Relaxed point defects in CdLi4Ge2Te3S4 (C2)

Each is one defect in a periodic cell, named by the atoms that it adds and removes. Nearby atoms may have rearranged, and its site needn't be the most stable one. Unless it was free, the lattice is the bulk crystal's, which may come from another functional.

One S vacancy (Cd4Ge8Li16S15Te12, charge +2), loosely relaxed in r2SCAN+rVV10:
55
Lattice="1.0772 5.9571 -8.959 1.0772 -5.9571 -8.959 -12.7351 0 -0.1263" pbc="T T T"
Li -2.161 0.073 -16.389
Ge -5.574 -0.165 -15.463
S -7.346 -1.214 -14.723
Li -9.006 0.39 -14.208
Te -11.069 -1.431 -13.56
Te -4.712 1.453 -13.563
Li -6.826 -2.594 -12.847
Li -6.772 3.338 -12.847
Li -0.358 0.118 -12.431
S -8.547 1.768 -12.359
S -2.227 -1.264 -12.326
Ge -10.311 -3.049 -11.639
Ge -3.966 -0.126 -11.599
Ge -10.278 2.883 -11.638
S -5.778 -1.298 -11.084
S -5.699 4.586 -11.061
S 0.607 -4.247 -11.022
S 0.565 1.792 -11.026
Li -7.615 0.217 -10.78
Li -1.248 -2.759 -10.742
Li -1.293 3.291 -10.592
Te -9.52 -1.473 -9.763
Te -9.457 4.487 -9.822
Te -3.146 -4.427 -9.705
Te -3.111 1.413 -9.724
Cd -11.626 -5.784 -9.204
Cd -5.352 -2.784 -9.054
Cd -11.574 0.328 -9.141
Cd -5.301 3.048 -9.053
Te -7.418 -4.552 -8.385
Te -1.108 -1.406 -8.269
Te -7.499 1.47 -8.315
Te -1.063 4.611 -8.161
Li -9.124 -2.762 -7.343
Li -9.356 3.23 -7.343
Li -3.086 0.284 -7.179
S -11.086 -4.279 -7.091
S -11.202 1.717 -7.05
S -4.879 -1.298 -7.011
S -4.906 4.505 -6.982
Ge 0.342 -2.616 -6.638
Ge -6.664 -0.078 -6.438
Ge -0.247 2.935 -6.377
S -8.417 -1.199 -5.718
S -2.024 1.828 -5.726
Li -10.099 0.476 -5.285
Li -3.805 3.319 -5.216
Li -4.159 -2.346 -5.049
Te -5.842 1.512 -4.52
Te 0.505 -1.403 -4.444
Li -1.607 0.513 -3.821
S -9.636 1.786 -3.362
S -3.231 -1.164 -3.274
Ge -5.041 -0.083 -2.605
Li -8.613 0.182 -1.918

One S vacancy (Cd4Ge8Li16S15Te12, charge -2), loosely relaxed in r2SCAN+rVV10:
55
Lattice="1.0772 5.9571 -8.959 1.0772 -5.9571 -8.959 -12.7351 0 -0.1263" pbc="T T T"
Li -1.99 0.06 -15.663
Ge -5.49 -0.157 -15.54
S -7.282 -1.17 -14.754
Li -9.059 0.44 -14.442
Te -4.515 1.426 -13.654
Te -11.052 -1.435 -13.583
Li -6.773 -2.63 -12.897
S -8.601 1.76 -12.501
S -2.192 -1.353 -12.366
Li -0.302 0.048 -12.252
Ge -10.329 2.968 -11.797
Ge -10.324 -3.07 -11.653
Ge -3.915 -0.161 -11.633
S 0.57 -4.222 -11.055
S -5.668 -1.398 -11.049
Li -7.555 0.168 -11.032
S 0.627 1.779 -10.949
Li -1.265 3.309 -10.687
Li -1.326 -2.778 -10.514
Te -9.43 -1.452 -9.879
Te -9.517 4.52 -9.905
Te -3.108 1.433 -9.776
Cd -5.335 3.131 -9.283
Cd 1.045 -5.774 -9.047
Cd -11.519 0.279 -9.015
Cd -5.064 -2.797 -8.89
Te -2.802 -4.368 -8.848
Te -7.53 1.513 -8.648
Te -7.331 -4.495 -8.44
Te -0.893 -1.381 -8.208
Te -1.13 4.508 -8.143
Li -9.336 -2.76 -7.459
Li -9.243 3.286 -7.453
Li -2.917 0.149 -7.267
S -11.147 -4.282 -7.229
S -4.861 4.478 -7.102
S -11.063 1.789 -6.999
S -4.89 -1.216 -6.898
Ge -6.709 0.086 -6.641
Ge -0.494 -3.43 -6.446
Ge -0.214 2.883 -6.391
S -8.433 -1.154 -5.942
S -1.966 1.742 -5.704
Li -3.881 3.165 -5.278
Li -10.173 0.345 -5.248
Te -5.949 1.497 -4.657
Te 0.522 -1.507 -4.632
Li -5.013 -1.53 -4.47
Li -7.95 -2.602 -4.066
Li -1.431 0.332 -3.846
S -9.635 1.778 -3.396
S -3.25 -0.94 -3.052
S -6.731 -1.415 -2.354
Ge -5.007 0.325 -2.242
Li -8.558 0.122 -1.969

One S vacancy (Cd4Ge8Li16S15Te12, charge +1, atomic moments summing to 0.6 μB), loosely relaxed in r2SCAN+rVV10:
55
Lattice="1.0772 5.9571 -8.959 1.0772 -5.9571 -8.959 -12.7351 0 -0.1263" pbc="T T T"
Li -2.105 0.113 -16.363
Ge -5.565 -0.119 -15.455
S -7.32 -1.201 -14.715
Li -9.01 0.417 -14.262
Te -11.061 -1.448 -13.571
Te -4.693 1.484 -13.547
Li -6.822 -2.577 -12.828
Li -6.793 3.345 -12.848
Li -0.339 0.169 -12.477
S -8.563 1.774 -12.364
S -2.207 -1.231 -12.323
Ge -10.307 2.914 -11.668
Ge -10.319 -3.06 -11.64
Ge -3.943 -0.091 -11.583
S -5.76 -1.267 -11.075
S 0.61 -4.267 -11.023
S 0.574 1.769 -10.996
Li -7.619 0.245 -10.791
Li -1.23 -2.746 -10.725
Li -1.256 3.303 -10.63
Te -9.512 -1.46 -9.796
Te -9.464 4.464 -9.81
Te -3.148 -4.418 -9.716
Te -3.108 1.483 -9.726
Cd -11.587 -5.754 -9.135
Cd -5.316 3.1 -9.071
Cd -5.326 -2.757 -9.039
Cd 1.065 0.223 -8.979
Te -7.448 -4.468 -8.342
Te -7.491 1.494 -8.319
Te -1.087 -1.54 -8.23
Te -1.061 4.593 -8.177
Li -9.265 -2.668 -7.332
Li -2.941 0.238 -7.26
Li -9.366 3.237 -7.331
S -11.032 -4.271 -7.119
S -11.207 1.7 -7.064
S -4.832 -1.239 -7.025
S -4.891 4.559 -6.996
Ge -6.631 -0.046 -6.452
Ge -0.12 -3.135 -6.421
Ge -0.249 2.918 -6.384
S -8.37 -1.178 -5.726
S -2.014 1.802 -5.71
Li -10.105 0.439 -5.296
Li -3.782 3.333 -5.228
Li -4.09 -2.346 -5.101
Te 0.542 -1.468 -4.508
Te -5.829 1.545 -4.523
Li -1.497 0.413 -3.845
S -9.638 1.787 -3.384
S -3.249 -1.156 -3.289
Ge -5.047 -0.065 -2.608
S -6.818 -1.315 -2.112
Li -8.664 0.224 -1.86

One Te vacancy (Cd4Ge8Li16S16Te11, charge +2), relaxed in r2SCAN+rVV10:
55
Lattice="1.0772 5.9571 -8.959 1.0772 -5.9571 -8.959 -12.7351 0 -0.1263" pbc="T T T"
Li -1.959 0.174 -16.206
Ge -5.538 -0.131 -15.425
S -7.306 -1.226 -14.714
S -0.982 1.893 -14.73
Li -8.999 0.357 -14.236
Te 1.584 -1.429 -13.465
Te -4.738 1.501 -13.525
Li -6.852 -2.613 -12.831
Li -0.522 0.375 -12.769
Li -6.743 3.369 -12.815
S -8.561 1.813 -12.386
S -2.224 -1.211 -12.329
Ge -10.395 -3.058 -11.68
Ge -10.27 2.975 -11.675
Ge -4.001 -0.122 -11.607
S -5.792 -1.322 -11.071
S 0.608 1.803 -11.117
S 0.543 -4.234 -10.95
Li -1.375 -2.813 -10.862
Li -7.617 0.223 -10.799
Li -1.305 3.234 -10.696
Te -9.54 -1.544 -9.761
Te -9.458 4.515 -9.791
Te -3.087 1.41 -9.743
Te -3.162 -4.439 -9.636
Cd -11.177 0.603 -9.277
Cd 1.02 -5.855 -9.037
Cd -5.363 -2.791 -9.024
Cd -5.245 3.127 -9.047
Te -7.482 -4.504 -8.312
Te -7.428 1.476 -8.318
Te -1.126 4.474 -8.248
Li -3.163 0.363 -7.267
Li -9.323 3.2 -7.31
Li -9.259 -2.732 -7.25
S -11.185 -4.246 -7.101
S -4.803 -1.329 -6.989
S -11.212 1.669 -7.036
S -4.835 4.603 -6.992
Ge -6.58 -0.089 -6.447
Ge -0.281 2.898 -6.407
Ge -0.077 -3.335 -5.932
S -8.332 -1.2 -5.725
S -2.005 1.73 -5.715
Li -9.98 0.459 -5.348
Li -3.767 3.332 -5.234
Li -3.856 -2.49 -5.118
Te -12.152 -1.32 -4.653
Te -5.828 1.549 -4.531
Li -1.578 0.44 -3.772
S -9.715 1.771 -3.387
S -3.269 -1.153 -3.271
Ge -5.042 -0.04 -2.599
S -6.804 -1.291 -2.075
Li -8.628 0.268 -1.858

One Te vacancy (Cd4Ge8Li16S16Te11, charge -2), loosely relaxed in r2SCAN+rVV10:
55
Lattice="1.0772 5.9571 -8.959 1.0772 -5.9571 -8.959 -12.7351 0 -0.1263" pbc="T T T"
Li -1.799 0.259 -16.201
S -3.707 -1.27 -15.994
Ge -5.515 -0.084 -15.433
S -7.248 -1.229 -14.705
S -0.923 1.807 -14.677
Li -8.965 0.451 -14.245
Te -4.752 1.526 -13.502
Te 1.615 -1.467 -13.449
Li -6.815 -2.594 -12.785
Li -0.534 0.46 -12.788
Li -6.865 3.32 -12.828
S -8.58 1.793 -12.351
S -2.25 -1.218 -12.304
Ge -10.453 3.13 -12.037
Ge -10.34 -3.078 -11.65
Ge -3.986 -0.077 -11.574
S 0.608 1.664 -11.085
S 0.646 -4.356 -11.009
S -5.79 -1.271 -11.014
Li -7.703 0.257 -10.814
Li -1.157 -2.715 -10.743
Li -1.199 3.142 -10.73
Te -3.071 -4.447 -9.755
Te -9.556 -1.497 -9.783
Te -3.194 1.539 -9.737
Te -9.507 4.376 -9.746
Cd 0.885 0.186 -9.089
Cd -5.375 3.191 -9.053
Cd -11.475 -5.781 -8.979
Cd -5.2 -2.767 -8.989
Te -7.386 -4.424 -8.32
Te -1.085 -1.575 -8.298
Te -7.515 1.516 -8.299
Te -1.034 4.454 -8.27
Li -2.875 0.191 -7.354
Li -9.379 -2.815 -7.335
Li -9.437 3.232 -7.301
S -11.182 -4.299 -6.99
S -4.805 -1.249 -6.955
S -11.241 1.584 -7.042
Ge -6.644 -0.075 -6.468
Ge -0.246 2.875 -6.406
Ge -0.107 -2.833 -6.017
S -8.404 -1.226 -5.766
S -2.029 1.759 -5.712
Li -10.115 0.403 -5.277
Li -3.773 3.37 -5.258
Li -3.716 -2.629 -5.237
Te -5.834 1.534 -4.541
Li -1.571 0.426 -3.806
S -9.644 1.749 -3.38
S -3.265 -1.228 -3.33
Ge -5.023 -0.08 -2.622
S -6.859 -1.259 -2.137
Li -8.792 0.178 -1.739

One Te vacancy (Cd4Ge8Li16S16Te11, charge +1, atomic moments summing to 0.6 μB), loosely relaxed in r2SCAN+rVV10:
55
Lattice="1.0772 5.9571 -8.959 1.0772 -5.9571 -8.959 -12.7351 0 -0.1263" pbc="T T T"
Li -1.924 0.14 -16.197
S -3.76 -1.347 -15.939
Ge -5.538 -0.113 -15.415
S -1.028 1.883 -14.868
S -7.295 -1.22 -14.692
Ge 1.118 2.173 -14.539
Li -8.992 0.419 -14.34
Te 1.574 -1.427 -13.463
Te -4.759 1.503 -13.5
Li -0.644 0.459 -12.862
Li -6.848 -2.599 -12.802
Li -6.777 3.376 -12.824
S -8.59 1.832 -12.403
S -2.245 -1.212 -12.287
Ge -10.403 -3.035 -11.669
Ge -10.29 3.07 -11.728
Ge -4.024 -0.115 -11.584
S 0.613 1.82 -11.146
S 0.544 -4.237 -10.984
S -5.81 -1.314 -11.028
Li -1.366 -2.825 -10.834
Li -7.649 0.246 -10.83
Li -1.291 3.239 -10.725
Te -9.553 -1.506 -9.765
Te -9.467 4.466 -9.755
Te -3.104 1.438 -9.747
Te -3.156 -4.461 -9.632
Cd -11.141 0.679 -9.301
Cd -5.263 3.168 -9.061
Cd 1.05 -5.825 -9.018
Cd -5.322 -2.795 -8.989
Te -7.463 -4.462 -8.286
Te -7.433 1.492 -8.331
Te -1.112 4.453 -8.278
Li -3.092 0.343 -7.274
Li -9.322 3.197 -7.28
S -11.131 -4.277 -7.201
Li -9.328 -2.709 -7.239
S -4.78 -1.304 -6.967
S -11.203 1.664 -7.016
Ge -6.572 -0.069 -6.459
Ge -0.272 2.907 -6.416
S -8.326 -1.174 -5.734
S -1.999 1.746 -5.705
Li -10.043 0.414 -5.284
Li -3.759 3.343 -5.219
Li -3.792 -2.542 -5.136
Te -12.162 -1.396 -4.743
Te -5.831 1.557 -4.534
Li -1.498 0.38 -3.808
S -9.714 1.8 -3.375
S -3.275 -1.147 -3.296
Ge -5.042 -0.031 -2.608
S -6.832 -1.257 -2.096
Li -8.693 0.273 -1.808

One Te vacancy (Cd4Ge8Li16S16Te11, charge -1, atomic moments summing to 0.7 μB), loosely relaxed in r2SCAN+rVV10:
55
Lattice="1.0772 5.9571 -8.959 1.0772 -5.9571 -8.959 -12.7351 0 -0.1263" pbc="T T T"
Li -1.796 0.266 -16.188
S -3.676 -1.268 -15.975
Ge -5.502 -0.102 -15.445
S -7.233 -1.29 -14.786
S -0.889 1.751 -14.578
Li -8.945 0.332 -14.305
Te -4.75 1.507 -13.507
Te 1.614 -1.423 -13.446
Li -6.827 -2.583 -12.817
Li -6.876 3.342 -12.844
Li -0.56 0.33 -12.731
S -8.617 1.754 -12.455
S -2.272 -1.284 -12.22
Ge -10.534 2.922 -12.126
Ge -10.353 -3.025 -11.65
Ge -4.004 -0.097 -11.565
S 0.565 1.595 -11.061
S 0.595 -4.238 -10.98
S -5.827 -1.269 -11.036
Li -7.707 0.272 -10.838
Li -1.229 3.139 -10.736
Li -1.186 -2.645 -10.53
Te -9.605 4.404 -10.027
Te -9.53 -1.475 -9.777
Te -3.112 -4.441 -9.71
Te -3.155 1.478 -9.713
Cd -11.559 -5.766 -9.068
Cd -5.281 -2.769 -9.013
Cd 0.975 0.187 -8.99
Cd -5.295 3.186 -9.033
Te -7.425 -4.479 -8.34
Te -7.478 1.517 -8.345
Te -1.05 4.477 -8.288
Te -0.978 -1.538 -8.002
Li -9.41 3.299 -7.503
Li -9.348 -2.807 -7.334
Li -2.913 0.197 -7.269
S -11.191 1.703 -7.071
S -11.136 -4.349 -7.011
S -4.829 -1.278 -6.962
Ge -6.639 -0.065 -6.475
Ge -0.237 2.927 -6.406
Ge -0.036 -3.044 -5.917
S -8.415 -1.191 -5.778
S -2.014 1.809 -5.72
Li -10.021 0.55 -5.339
Li -3.699 -2.614 -5.218
Li -3.764 3.383 -5.229
Te -5.832 1.534 -4.542
Li -1.657 0.566 -3.749
S -9.663 1.798 -3.371
S -3.25 -1.192 -3.319
Ge -5.023 -0.068 -2.617
S -6.832 -1.284 -2.13
Li -8.756 0.186 -1.822

One Li vacancy (Cd4Ge8Li15S16Te12, charge -1), loosely relaxed in r2SCAN+rVV10:
55
Lattice="1.0772 5.9571 -8.959 1.0772 -5.9571 -8.959 -12.7351 0 -0.1263" pbc="T T T"
Li -1.873 0.236 -16.218
S -3.723 -1.284 -15.96
Ge -5.54 -0.071 -15.459
S -7.285 -1.203 -14.714
S -0.933 1.777 -14.642
Li -8.98 0.485 -14.301
Te -11.071 -1.441 -13.583
Te -4.757 1.52 -13.502
Li -6.826 -2.595 -12.826
Li -0.436 0.376 -12.765
S -2.213 -1.2 -12.275
S -8.561 1.773 -12.308
Ge -10.31 -3.055 -11.646
Ge -3.987 -0.081 -11.584
Ge -10.328 2.891 -11.626
S 0.601 -4.268 -11.037
S -5.781 -1.293 -11.046
S 0.635 1.641 -10.963
Li -1.251 -2.748 -10.708
Li -7.706 0.164 -10.733
Li -1.217 3.197 -10.74
Te -9.517 4.496 -9.776
Te -3.179 -4.444 -9.709
Te -9.487 -1.646 -9.682
Te -3.137 1.51 -9.74
Cd -11.659 -5.701 -9.066
Cd -11.577 0.109 -9.063
Cd -5.378 -2.802 -8.982
Cd -5.293 3.201 -9.05
Te -7.424 1.514 -8.328
Te -1.063 4.47 -8.273
Te -7.574 -4.364 -8.204
Te -1.08 -1.486 -8.242
Li -2.952 0.259 -7.275
Li -9.32 3.216 -7.324
S -11.147 -4.211 -7.084
S -4.789 -1.263 -6.992
S -11.163 1.672 -7.05
Ge -6.621 -0.089 -6.459
Ge -0.22 -3.096 -6.405
Ge -0.213 2.901 -6.405
S -8.366 -1.235 -5.892
S -1.991 1.798 -5.703
Li -10.085 0.328 -5.3
Li -3.765 -2.579 -5.218
Li -3.749 3.384 -5.225
Te 0.537 -1.476 -4.468
Te -5.812 1.546 -4.546
Li -7.935 -2.549 -3.946
Li -1.528 0.382 -3.826
S -9.649 1.751 -3.41
S -3.298 -1.186 -3.312
Ge -5.064 -0.058 -2.625
S -6.877 -1.258 -2.124
Li -8.69 0.32 -1.724

One Cd vacancy (Cd3Ge8Li16S16Te12, charge -2), loosely relaxed in r2SCAN+rVV10:
55
Lattice="1.0772 5.9571 -8.959 1.0772 -5.9571 -8.959 -12.7351 0 -0.1263" pbc="T T T"
Li -1.75 0.201 -16.247
S -3.698 -1.232 -15.94
Ge -5.522 -0.05 -15.417
S -7.282 -1.178 -14.725
S -0.949 1.809 -14.652
Li -9.112 0.415 -14.401
Te -11.105 -1.493 -13.616
Te -4.737 1.555 -13.486
Li -6.834 -2.548 -12.812
Li -0.425 0.359 -12.823
Li -6.857 3.373 -12.826
S -8.561 1.694 -12.464
S -2.201 -1.198 -12.253
Ge -10.391 -3.101 -11.644
Ge -10.262 2.834 -11.627
Ge -3.946 -0.048 -11.543
S -5.769 -1.246 -11.032
S 0.647 1.605 -11.034
S 0.683 -4.324 -10.88
Li -7.641 0.281 -10.768
Li -1.115 -2.766 -10.715
Li -1.09 3.272 -10.738
Te -9.489 -1.481 -9.809
Te -9.574 4.419 -9.787
Te -3.115 -4.432 -9.735
Te -3.088 1.601 -9.74
Cd -11.652 0.162 -9.081
Cd -5.287 -2.785 -9.02
Cd -5.288 3.239 -9.02
Te -7.466 -4.436 -8.312
Te -7.497 1.604 -8.304
Te -0.975 4.439 -8.268
Te -1.092 -1.475 -8.23
Li -9.464 -2.767 -7.328
Li -2.942 0.287 -7.276
Li -9.491 3.278 -7.308
S -11.265 -4.322 -7.177
S -4.809 -1.244 -7.012
S -11.222 1.613 -7.009
Ge -6.635 -0.049 -6.5
Ge -0.19 -3.105 -6.403
Ge -0.31 2.849 -6.426
S -8.383 -1.198 -5.79
S -2.018 1.715 -5.594
Li -3.748 -2.547 -5.236
Li -10.159 0.356 -5.226
Li -3.73 3.376 -5.218
Te -5.845 1.554 -4.551
Te 0.524 -1.502 -4.425
Li -1.471 0.42 -3.662
S -9.636 1.808 -3.398
S -3.295 -1.179 -3.324
Ge -5.051 -0.05 -2.627
S -6.873 -1.236 -2.106
Li -8.819 0.202 -1.811

One Cd vacancy (Cd3Ge8Li16S16Te12, charge -1, atomic moments summing to 0.6 μB), loosely relaxed in r2SCAN+rVV10:
55
Lattice="1.0772 5.9571 -8.959 1.0772 -5.9571 -8.959 -12.7351 0 -0.1263" pbc="T T T"
Li -1.635 0.16 -16.351
S -3.641 -1.247 -15.966
Ge -5.46 -0.048 -15.425
S -7.228 -1.155 -14.706
S -0.936 1.744 -14.693
Li -8.993 0.519 -14.254
Te -11.01 -1.478 -13.633
Te -4.725 1.568 -13.488
Li -0.409 0.294 -12.882
Li -6.862 -2.568 -12.792
Li -6.826 3.407 -12.843
S -8.589 1.873 -12.258
S -2.202 -1.199 -12.248
Ge -10.41 -3.131 -11.665
Ge -3.945 -0.042 -11.567
Ge -10.436 2.877 -11.57
S 0.612 -4.314 -10.966
S -5.754 -1.24 -11.044
S 0.563 1.534 -11.046
Li -7.648 0.248 -10.775
Li -1.216 3.193 -10.811
Li -1.15 -2.751 -10.697
Te -9.497 -1.516 -9.834
Te -3.138 -4.437 -9.747
Te -3.114 1.551 -9.705
Te -10.04 4.521 -9.618
Cd -11.653 0.121 -9.08
Cd -5.285 -2.771 -9.017
Cd -5.284 3.21 -9.021
Te -0.539 4.512 -8.445
Te -7.442 -4.439 -8.297
Te -7.461 1.553 -8.344
Te -1.085 -1.515 -8.206
Li -9.435 -2.754 -7.349
Li -2.93 0.258 -7.269
Li -9.361 3.205 -7.255
S -11.194 -4.323 -7.086
S -4.821 -1.232 -6.999
S -11.132 1.546 -6.998
Ge -6.635 -0.041 -6.476
Ge -0.137 2.885 -6.478
Ge -0.173 -3.141 -6.383
S -8.38 -1.2 -5.799
S -1.986 1.885 -5.789
Li -3.719 -2.567 -5.255
Li -10.175 0.292 -5.165
Li -3.754 3.408 -5.204
Te -5.857 1.569 -4.55
Te 0.429 -1.491 -4.408
Li -1.583 0.524 -3.797
S -9.652 1.749 -3.358
S -3.35 -1.15 -3.343
Ge -5.116 -0.044 -2.618
S -6.933 -1.25 -2.079
Li -8.938 0.166 -1.705

One Ge vacancy (Cd4Ge7Li16S16Te12, charge -4), loosely relaxed in r2SCAN+rVV10:
55
Lattice="1.0772 5.9571 -8.959 1.0772 -5.9571 -8.959 -12.7351 0 -0.1263" pbc="T T T"
Li -1.877 0.07 -16.205
S -10.076 1.327 -15.847
Ge -5.491 -0.095 -15.369
S -1.408 1.845 -14.987
S -7.174 -1.331 -14.639
Li -8.835 0.366 -14.245
Te -11.046 -1.403 -13.602
Te -4.866 1.481 -13.367
Li -0.518 0.707 -13.232
Li -6.789 -2.612 -12.669
S -2.167 -1.17 -12.284
S -8.5 1.787 -12.309
Ge -10.303 3.028 -11.859
Ge -10.377 -3.049 -11.652
Ge -3.94 -0.122 -11.511
S 0.667 1.714 -11.207
S 0.576 -4.289 -11.021
S -5.688 -1.375 -10.869
Li -7.622 0.159 -10.767
Li -1.189 3.177 -10.843
Li -1.174 -2.605 -10.577
Te -9.513 4.465 -9.815
Te -9.538 -1.534 -9.735
Te -3.137 1.574 -9.726
Te -3.003 -4.5 -9.633
Cd 0.845 0.225 -9.13
Cd -5.343 3.201 -9.108
Cd -11.582 -5.654 -9.004
Cd -5.123 -2.899 -8.752
Te -7.482 1.534 -8.353
Te -1.03 4.384 -8.329
Te -7.459 -4.352 -8.137
Te -0.857 -1.608 -8.115
Li -2.701 0.156 -7.343
Li -9.362 3.293 -7.344
Li -10.388 -2.491 -7.126
S -11.124 1.681 -7.101
S -4.821 4.579 -6.988
S -4.761 -1.146 -6.915
Ge -6.629 -0.013 -6.462
Ge -0.168 2.89 -6.421
S -8.407 -1.142 -5.807
S -1.931 1.768 -5.682
Li -3.881 -2.617 -5.186
Li -10.255 0.36 -5.207
Li -3.675 3.368 -5.196
Te 0.568 -1.606 -4.796
Te -5.813 1.613 -4.538
Li -7.952 -2.514 -3.898
Li -1.291 0.249 -3.899
S -3.258 -1.169 -3.369
S -9.657 1.78 -3.353
Ge -4.971 0.006 -2.622
S -6.838 -1.184 -2.148
Li -8.717 0.312 -1.685

One Ge vacancy (Cd4Ge7Li16S16Te12, charge -3, atomic moments summing to 0.6 μB), relaxed in r2SCAN+rVV10:
55
Lattice="1.0772 5.9571 -8.959 1.0772 -5.9571 -8.959 -12.7351 0 -0.1263" pbc="T T T"
Li -1.802 0.242 -16.335
S -3.646 -1.274 -15.982
S -10.212 1.3 -15.789
Ge -5.454 -0.082 -15.431
S -7.134 -1.303 -14.694
Li -8.8 0.373 -14.282
Li -2.608 -2.536 -14.142
Te -11.006 -1.432 -13.597
Te -4.755 1.539 -13.475
Li -0.237 0.835 -13.314
Li -6.869 3.397 -12.855
Li -6.789 -2.603 -12.733
S -2.086 -1.056 -12.319
S -8.486 1.724 -12.289
Ge -10.3 2.915 -11.76
Ge -10.389 -3.083 -11.634
Ge -3.906 -0.066 -11.566
S 0.679 1.589 -11.091
S 0.573 -4.304 -10.965
S -5.699 -1.298 -10.992
Li -1.126 3.164 -10.839
Li -7.667 0.152 -10.696
Li -1.177 -2.598 -10.635
Te -3.084 -4.417 -9.781
Te -9.482 4.397 -9.776
Te -9.588 -1.573 -9.681
Te -3.103 1.571 -9.722
Cd -5.286 3.206 -9.057
Cd -11.536 -5.705 -8.967
Cd 0.788 0.032 -8.964
Cd -5.238 -2.823 -8.918
Te -7.474 1.582 -8.34
Te -1.046 4.376 -8.326
Te -7.483 -4.355 -8.186
Te -1.203 -1.732 -8.041
Li -2.856 0.225 -7.277
Li -9.417 3.239 -7.3
S -11.203 1.602 -7.084
Li -10.137 -2.67 -6.988
S -4.852 -1.162 -6.996
Ge -6.682 -0.017 -6.477
Ge -0.203 2.885 -6.403
S -2.298 -3.877 -6.15
S -8.443 -1.125 -5.767
S -1.965 1.791 -5.639
Li -3.852 -2.486 -5.26
Li -10.296 0.34 -5.142
Te -12.161 -1.636 -4.776
Te -5.826 1.587 -4.562
Li -1.301 0.268 -3.853
S -3.26 -1.176 -3.361
S -9.648 1.784 -3.334
Ge -5.016 -0.047 -2.657
S -6.847 -1.241 -2.127
Li -8.737 0.264 -1.699

One interstitial S atom (Cd4Ge8Li16S17Te12, charge -2), loosely relaxed in r2SCAN+rVV10:
57
Lattice="1.0772 5.9571 -8.959 1.0772 -5.9571 -8.959 -12.7351 0 -0.1263" pbc="T T T"
Li -2.1 0.189 -16.232
Ge -5.328 -0.274 -15.866
S -7.065 -1.17 -14.774
S -3.858 0.857 -14.767
S -0.832 1.707 -14.662
Li -8.845 0.381 -14.284
Te -11.062 -1.345 -13.611
Li -6.68 -2.544 -12.844
Li -0.478 0.345 -12.752
S -2.203 -1.295 -12.338
S -8.673 1.794 -12.344
Te -4.945 1.986 -12.211
Ge -10.32 -2.963 -11.694
Ge -10.435 2.894 -11.633
Ge -3.841 -0.172 -11.345
S 0.643 -4.201 -10.98
S 0.475 1.736 -10.964
S -5.665 -1.437 -10.939
Li -7.295 0.353 -10.941
Li -1.232 -2.68 -10.66
Li -1.506 3.175 -10.662
Te -9.44 -1.359 -9.888
Te -9.489 4.46 -9.815
Te -3.084 -4.461 -9.748
Cd -5.287 2.681 -9.535
Te -2.816 1.085 -9.315
Cd -11.589 -5.726 -9.08
Cd 1.055 0.213 -8.97
Cd -5.286 -2.934 -8.913
Te -7.535 -4.508 -8.501
Te -7.556 1.361 -8.343
Te -1.064 4.572 -8.274
Te -1.041 -1.477 -8.114
S -4.84 4.245 -7.64
Li -9.28 -2.695 -7.434
Li -9.252 3.256 -7.284
S -11.169 1.763 -7.091
S -11.016 -4.298 -7.034
S -4.9 -1.419 -6.879
Li -2.977 0.05 -6.81
Ge -6.658 -0.127 -6.464
Ge -0.135 -3.147 -6.364
Ge -0.223 2.985 -6.423
S -8.47 -1.184 -5.774
S -1.984 1.919 -5.638
Li -3.803 3.598 -5.508
Li -10.191 0.427 -5.332
Li -4 -2.867 -5.079
Te -5.756 1.608 -4.709
Te 0.532 -1.436 -4.456
Li -8.189 -2.381 -3.794
Li -1.518 0.459 -3.772
S -9.656 1.905 -3.543
S -3.305 -1.139 -3.386
Ge -5.069 0.036 -2.719
S -6.952 -0.967 -2.209
Li -8.85 0.373 -1.979

One interstitial S atom (Cd4Ge8Li16S17Te12, charge -1, atomic moments summing to 0.6 μB), loosely relaxed in r2SCAN+rVV10:
57
Lattice="1.0772 5.9571 -8.959 1.0772 -5.9571 -8.959 -12.7351 0 -0.1263" pbc="T T T"
Li -2.061 0.201 -16.191
Ge -5.439 -0.291 -15.834
S -7.152 -1.176 -14.747
S -3.975 0.864 -14.676
S -0.858 1.738 -14.662
Li -8.916 0.414 -14.291
Te -11.057 -1.368 -13.608
Li -6.7 -2.561 -12.836
Li -0.452 0.353 -12.764
S -8.643 1.797 -12.353
Te -4.853 1.923 -12.447
S -2.184 -1.269 -12.305
Ge -10.303 -2.993 -11.697
Ge -10.416 2.884 -11.634
Ge -3.838 -0.175 -11.325
S 0.653 -4.215 -10.989
S 0.501 1.712 -10.978
S -5.669 -1.422 -10.947
Li -7.396 0.276 -10.924
Li -1.22 -2.716 -10.675
Li -1.422 3.187 -10.658
Te -9.449 -1.391 -9.883
Te -9.5 4.46 -9.812
Te -3.098 -4.476 -9.727
Cd -5.277 2.83 -9.528
Te -2.927 1.228 -9.332
Cd -11.611 -5.728 -9.082
Cd 1.068 0.196 -8.975
Cd -5.3 -2.93 -8.925
Te -7.553 -4.52 -8.496
Te -7.489 1.419 -8.383
Te -1.075 4.561 -8.258
Te -1.06 -1.485 -8.156
S -4.849 4.319 -7.518
Li -9.291 -2.689 -7.431
Li -9.279 3.234 -7.298
S -11.072 -4.25 -7.055
S -11.176 1.735 -7.092
S -4.873 -1.408 -6.903
Li -2.964 0.085 -6.873
Ge -6.626 -0.106 -6.492
Ge -0.171 -3.103 -6.37
Ge -0.222 2.964 -6.419
S -8.444 -1.159 -5.813
S -1.984 1.901 -5.631
Li -3.805 3.531 -5.424
Li -10.182 0.425 -5.332
Li -3.874 -2.769 -5.115
Te -5.775 1.572 -4.654
Te 0.532 -1.436 -4.463
Li -8.171 -2.384 -3.837
Li -1.502 0.461 -3.778
S -9.637 1.865 -3.521
S -3.259 -1.146 -3.36
Ge -5.027 0 -2.691
S -6.901 -1.08 -2.187
Li -8.815 0.311 -1.963
